Relaxed structures: I-4 Ni3P(100) on Pnma NiSi(111)

3 cells of Ni3P(100) on 3 of NiSi(111), with [011] along [1-21]; the film is strained by +2.3% and −2.8% in the plane and +0.5% along its normal. The learned potential PET-MAD placed the film on the substrate, for up to three pairs of terminations. DFT then relaxed up to 6 Å on each side of the interface, with the rest of the substrate held and the rest of the film rigid, and the same atoms of each slab alone.

The interface (168 Ni, 36 P and 60 Si atoms), relaxed in r2SCAN+rVV10:
264
Lattice="-7.9145 6.2264 0 -10.3782 -6.2264 0 0 0 38.4" pbc="T T F"
Si -13.395 -3.519 6.823
Si -7.297 -3.519 6.823
Si -9.114 2.707 6.823
Ni -11.762 -5.082 7.015
Si -15.173 -0.509 6.992
Si -9.075 -0.509 6.992
Si -2.977 -0.509 6.992
Si -17.512 0.235 7.004
Si -11.414 0.235 7.004
Si -5.316 0.235 7.004
Ni -13.579 1.145 7.015
Ni -7.481 1.145 7.015
Ni -12.952 -1.359 7.265
Ni -6.854 -1.359 7.265
Ni -8.671 4.868 7.265
Si -11.105 -2.794 7.394
Si -5.008 -2.794 7.394
Si -6.825 3.432 7.394
Ni -15.048 -2.516 8.132
Ni -8.95 -2.517 8.132
Ni -10.767 3.71 8.132
Ni -15.905 1.226 8.452
Ni -9.808 1.226 8.452
Ni -3.71 1.226 8.452
Si -11.829 -4.651 9.196
Si -13.646 1.576 9.196
Si -7.549 1.576 9.196
Ni -18.052 0.023 9.364
Ni -11.955 0.023 9.364
Ni -5.857 0.023 9.364
Si -13.351 -1.756 9.511
Si -7.253 -1.756 9.511
Si -15.795 -0.771 9.546
Si -9.698 -0.771 9.546
Si -3.6 -0.771 9.546
Si -9.07 4.47 9.511
Ni -11.099 -2.508 9.762
Ni -5.002 -2.508 9.762
Ni -6.819 3.718 9.762
Si -9.395 -4.035 9.909
Si -11.212 2.192 9.909
Si -5.114 2.192 9.909
Ni -13.258 -3.738 10.682
Ni -7.161 -3.738 10.682
Ni -8.978 2.489 10.682
Ni -14.107 0.007 10.916
Ni -8.01 0.007 10.916
Ni -1.912 0.007 10.916
Si -10.043 -5.916 11.644
Si -11.86 0.31 11.644
Si -5.763 0.31 11.644
Ni -16.249 -1.217 11.855
Ni -10.151 -1.217 11.855
Ni -4.054 -1.217 11.855
Si -11.56 -2.981 11.998
Si -5.462 -2.981 11.998
Si -7.279 3.246 11.998
Si -14.001 -1.977 12.057
Si -7.903 -1.977 12.057
Si -9.72 4.249 12.057
Ni -9.312 -3.74 12.201
Ni -11.129 2.486 12.201
Ni -5.031 2.486 12.201
Si -15.517 0.959 12.412
Si -9.42 0.959 12.412
Si -3.322 0.959 12.412
Ni -11.465 -4.977 13.138
Ni -13.255 1.266 13.13
Ni -7.156 1.261 13.162
Ni -12.27 -1.235 13.378
Ni -6.197 -1.23 13.431
Ni -8.02 5.006 13.39
Si -16.169 -0.957 14.131
Si -9.993 -0.909 14.105
Si -3.981 -0.891 14.198
Ni -14.48 -2.479 14.295
Ni -10.14 3.807 14.341
Ni -8.308 -2.449 14.416
Si -9.769 -4.188 14.463
Si -6.109 -3.225 14.541
Si -11.572 2.102 14.474
Si -12.254 -3.222 14.581
Si -5.476 1.943 14.586
Si -7.861 3.034 14.574
Ni -15.436 1.23 14.66
Ni -9.288 1.272 14.659
Ni -3.245 1.254 14.728
Si -13.72 -0.289 14.806
Si -1.517 -0.272 14.926
Si -7.548 -0.258 14.96
Ni -11.458 0.095 15.482
Ni -17.571 0.035 15.572
Ni -10.528 -2.418 15.751
Ni -4.478 -2.408 15.909
Ni -5.278 0.055 15.922
Ni -6.135 3.715 15.957
Si -14.209 -2.067 16.516
Si -10.117 4.088 16.631
Ni -6.602 -3.665 16.735
Si -8.381 -2.183 16.788
Ni -8.308 2.613 16.792
Si -15.832 0.726 16.935
Si -9.647 0.677 16.868
Si -10.29 -4.46 16.983
Ni -12.455 -3.493 17.046
Ni -13.645 0.097 17.012
Si -12.265 1.829 16.969
Si -3.617 1.063 17.094
Ni -7.504 0.013 17.15
Ni -1.423 0.048 17.178
Si -11.78 -1.133 17.343
Si -7.515 4.769 17.384
Si -6.188 1.854 17.508
Si -5.947 -1.677 17.71
Ni -3.743 -1.016 17.874
Ni -15.661 -1.177 18.014
Ni -10.39 2.327 18.124
Ni -10.252 -2.448 18.185
Ni -4.324 2.881 18.253
Ni -8.59 -4.2 18.552
Ni -9.152 4.198 18.803
Ni -10.174 -0.118 18.903
Ni -8.112 -1.646 18.965
Ni -11.124 -4.541 19.054
Ni -7.98 1.496 19.074
P -12.404 -2.818 19.334
Ni -17.549 -0.289 19.269
Ni -12.696 -0.561 19.41
Ni -3.139 1.284 19.476
P -11.662 1.387 19.539
P -2.683 -0.767 19.725
Ni -11.788 3.578 19.758
Ni -15.1 0.127 20.019
Ni -5.689 2.018 20.029
Ni -6.134 -2.026 20.082
P -5.881 4.292 20.054
P -6.808 0.055 20.226
P -7.395 -3.85 20.292
Ni -10.625 -2.05 20.516
Ni -14.149 -2.288 20.639
Ni -9.812 2.163 20.599
Ni -1.051 0.063 20.765
Ni -7.851 3.735 20.799
Ni -9.488 -4.485 20.859
Ni -8.839 -0.314 20.907
Ni -4.545 -0.226 20.886
Ni -13.256 1.861 20.941
Ni -12.23 -3.86 21.328
Ni -11.37 0.209 21.39
P -4.011 1.835 21.631
Ni -10.451 4.408 21.607
P -13.576 -0.292 21.652
Ni -8.276 -2.537 21.77
P -4.781 -2.309 21.81
Ni -16.932 -0.574 21.786
Ni -7.452 1.535 21.781
Ni -5.601 3.273 22.225
Ni -6.459 -0.875 22.306
Ni -15.184 1.194 22.276
P -10.416 -3.158 22.366
P -9.606 1.006 22.413
P -8.585 5.064 22.445
Ni -12.289 -1.743 22.742
Ni -2.738 0.397 22.777
Ni -11.439 2.412 22.799
Ni -10.665 -5.267 23.074
Ni -9.873 -1.129 23.095
Ni -8.986 2.997 23.119
Ni -6.116 -3.188 23.321
Ni -14.817 -1.12 23.278
Ni -5.255 0.971 23.266
Ni -13.616 -3.556 23.602
Ni -12.794 0.571 23.593
Ni -4.031 -1.461 23.68
P -7.713 -1.764 23.85
P -16.423 0.303 23.84
P -6.842 2.355 23.817
Ni -8.821 -3.715 23.946
Ni -8.003 0.439 23.975
Ni -7.128 4.55 24.01
Ni -11.136 -3.127 24.538
Ni -10.315 1.024 24.538
Ni -9.493 5.175 24.538
P -11.476 -0.888 24.703
P -1.919 1.188 24.703
P -10.655 3.263 24.703
Ni -5.968 -0.972 24.952
Ni -14.704 1.103 24.952
Ni -5.147 3.179 24.952
Ni -13.506 -1.437 25.262
Ni -3.949 0.638 25.262
Ni -12.684 2.714 25.262
Ni -10.095 -5.391 25.457
Ni -9.274 -1.24 25.457
Ni -8.453 2.911 25.457
Ni -7.357 -2.887 25.775
Ni -16.092 -0.812 25.775
Ni -6.535 1.264 25.775
Ni -13.07 -3.649 26.228
P -9.549 -3.347 26.2
Ni -3.513 -1.573 26.228
Ni -12.249 0.502 26.228
P -8.727 0.804 26.2
P -7.906 4.955 26.2
Ni -11.266 -1.914 26.726
Ni -1.709 0.161 26.726
Ni -10.444 2.237 26.726
P -5.591 -2.115 26.781
P -14.327 -0.04 26.781
P -4.77 2.035 26.781
Ni -8.262 -4.83 27.194
Ni -7.44 -0.679 27.194
Ni -6.619 3.472 27.194
Ni -14.596 -2.149 27.501
Ni -5.039 -0.073 27.501
Ni -13.775 2.002 27.501
Ni -10.905 -4.207 27.709
Ni -10.084 -0.056 27.709
Ni -9.263 4.095 27.709
Ni -8.791 -2.493 28.017
Ni -17.527 -0.417 28.017
Ni -7.97 1.658 28.017
P -12.494 -2.788 28.304
P -2.937 -0.713 28.304
P -11.672 1.362 28.304
Ni -12.768 -0.587 28.439
Ni -3.211 1.488 28.439
Ni -11.947 3.564 28.439
Ni -6.346 -2.119 28.917
Ni -15.082 -0.044 28.917
Ni -5.525 2.031 28.917
P -7.494 -4 29.116
P -6.673 0.15 29.116
P -5.852 4.301 29.116
Ni -10.701 -2.011 29.333
Ni -1.144 0.064 29.333
Ni -9.88 2.14 29.333
Ni -9.536 -4.532 29.611
Ni -8.715 -0.381 29.611
Ni -7.893 3.77 29.611
Ni -14.094 -2.249 29.907
Ni -4.537 -0.174 29.907
Ni -13.273 1.902 29.907
Ni -12.14 -3.848 30.217
Ni -11.319 0.303 30.217
Ni -10.498 4.454 30.217
Ni -8.338 -2.618 30.54
Ni -17.073 -0.542 30.54
Ni -7.516 1.533 30.54
P -4.846 -2.223 30.758
P -13.582 -0.147 30.758
P -4.025 1.928 30.758
Ni -6.654 -0.95 31.011
Ni -15.39 1.125 31.011
Ni -5.833 3.201 31.011
P -10.332 -3.104 31.318
Ni -12.155 -1.662 31.291
Ni -2.598 0.413 31.291
P -9.511 1.047 31.318
Ni -11.334 2.489 31.291
P -8.69 5.198 31.318
Ni -10.612 -5.188 31.635
Ni -9.791 -1.037 31.635
Ni -8.97 3.113 31.635

The strained slab of I-4 Ni3P(100) alone (108 Ni and 36 P atoms), relaxed in r2SCAN+rVV10:
144
Lattice="-7.9145 6.2264 0 -10.3782 -6.2264 0 0 0 25.6" pbc="T T F"
Ni -10.933 -4.157 6.588
Ni -10.112 -0.007 6.588
Ni -9.29 4.145 6.588
P -12.409 -2.681 6.696
P -2.852 -0.605 6.697
P -11.588 1.47 6.696
Ni -8.865 -2.557 6.83
Ni -17.601 -0.482 6.83
Ni -8.043 1.594 6.83
Ni -12.67 -0.526 6.973
Ni -3.113 1.549 6.973
Ni -11.848 3.625 6.973
P -7.477 -4.029 7.46
Ni -6.392 -2.071 7.512
Ni -15.128 0.004 7.512
P -6.656 0.122 7.46
Ni -5.571 2.08 7.512
P -5.835 4.274 7.46
Ni -10.768 -1.937 7.985
Ni -1.211 0.139 7.985
Ni -9.947 2.214 7.985
Ni -14.103 -2.302 8.11
Ni -4.546 -0.227 8.11
Ni -13.281 1.849 8.11
Ni -9.423 -4.623 8.246
Ni -8.602 -0.472 8.245
Ni -7.78 3.678 8.245
Ni -12.171 -3.817 8.791
Ni -11.349 0.334 8.79
Ni -10.528 4.485 8.79
P -4.802 -2.311 9.033
P -13.538 -0.236 9.033
P -3.981 1.839 9.033
Ni -8.225 -2.67 9.208
Ni -16.961 -0.595 9.208
Ni -7.404 1.481 9.208
P -10.339 -3.187 9.722
Ni -6.422 -0.863 9.663
P -9.518 0.964 9.722
Ni -15.158 1.213 9.663
Ni -5.6 3.288 9.663
P -8.696 5.115 9.721
Ni -12.283 -1.69 10.111
Ni -2.726 0.385 10.111
Ni -11.462 2.461 10.111
Ni -10.675 -5.282 10.421
Ni -9.854 -1.13 10.421
Ni -9.033 3.021 10.421
Ni -6.063 -3.18 10.626
Ni -14.798 -1.105 10.626
Ni -5.241 0.971 10.626
Ni -13.594 -3.545 10.971
Ni -4.037 -1.47 10.971
Ni -12.773 0.606 10.971
P -7.688 -1.792 11.192
P -16.424 0.283 11.192
P -6.867 2.359 11.192
Ni -8.821 -3.75 11.348
Ni -8 0.4 11.348
Ni -7.179 4.551 11.348
Ni -11.136 -3.127 11.877
Ni -10.314 1.024 11.877
Ni -9.493 5.175 11.877
P -11.476 -0.888 12.042
P -1.919 1.188 12.042
P -10.655 3.263 12.042
Ni -5.968 -0.972 12.291
Ni -14.704 1.103 12.291
Ni -5.147 3.179 12.291
Ni -13.505 -1.437 12.601
Ni -3.948 0.638 12.601
Ni -12.684 2.714 12.601
Ni -10.095 -5.391 12.796
Ni -9.273 -1.24 12.796
Ni -8.452 2.911 12.796
Ni -7.356 -2.887 13.114
Ni -16.092 -0.812 13.114
Ni -6.535 1.264 13.114
P -9.548 -3.347 13.539
P -8.727 0.804 13.539
P -7.906 4.955 13.539
Ni -13.07 -3.649 13.567
Ni -3.513 -1.573 13.567
Ni -12.249 0.502 13.567
P -5.591 -2.115 14.12
Ni -11.265 -1.914 14.065
P -14.326 -0.04 14.12
Ni -1.708 0.161 14.065
P -4.769 2.035 14.12
Ni -10.444 2.237 14.065
Ni -8.261 -4.83 14.533
Ni -7.44 -0.679 14.533
Ni -6.619 3.472 14.533
Ni -14.596 -2.149 14.84
Ni -5.039 -0.073 14.84
Ni -13.774 2.002 14.84
Ni -10.905 -4.207 15.048
Ni -10.084 -0.056 15.048
Ni -9.262 4.095 15.048
Ni -8.791 -2.493 15.356
Ni -17.527 -0.417 15.356
Ni -7.97 1.658 15.356
P -12.493 -2.788 15.643
P -2.936 -0.713 15.643
P -11.672 1.363 15.643
Ni -12.768 -0.587 15.778
Ni -3.211 1.488 15.778
Ni -11.947 3.564 15.778
Ni -6.346 -2.119 16.256
Ni -15.082 -0.044 16.256
Ni -5.525 2.032 16.256
P -7.494 -4 16.455
P -6.672 0.15 16.455
P -5.851 4.301 16.455
Ni -10.701 -2.011 16.672
Ni -1.144 0.065 16.672
Ni -9.879 2.14 16.672
Ni -9.535 -4.531 16.95
Ni -8.714 -0.381 16.95
Ni -7.893 3.77 16.95
Ni -14.094 -2.249 17.245
Ni -4.537 -0.174 17.245
Ni -13.273 1.902 17.245
Ni -12.14 -3.848 17.556
Ni -11.319 0.303 17.556
Ni -10.497 4.454 17.556
Ni -8.337 -2.617 17.879
Ni -17.073 -0.542 17.879
Ni -7.516 1.534 17.879
P -4.846 -2.223 18.097
P -13.581 -0.147 18.097
P -4.024 1.928 18.097
Ni -6.654 -0.95 18.35
Ni -15.39 1.125 18.35
Ni -5.833 3.201 18.35
Ni -12.155 -1.662 18.63
Ni -2.598 0.413 18.63
Ni -11.334 2.489 18.63
P -10.332 -3.103 18.657
P -9.511 1.047 18.657
P -8.689 5.198 18.657
Ni -10.612 -5.188 18.974
Ni -9.79 -1.037 18.974
Ni -8.969 3.114 18.974
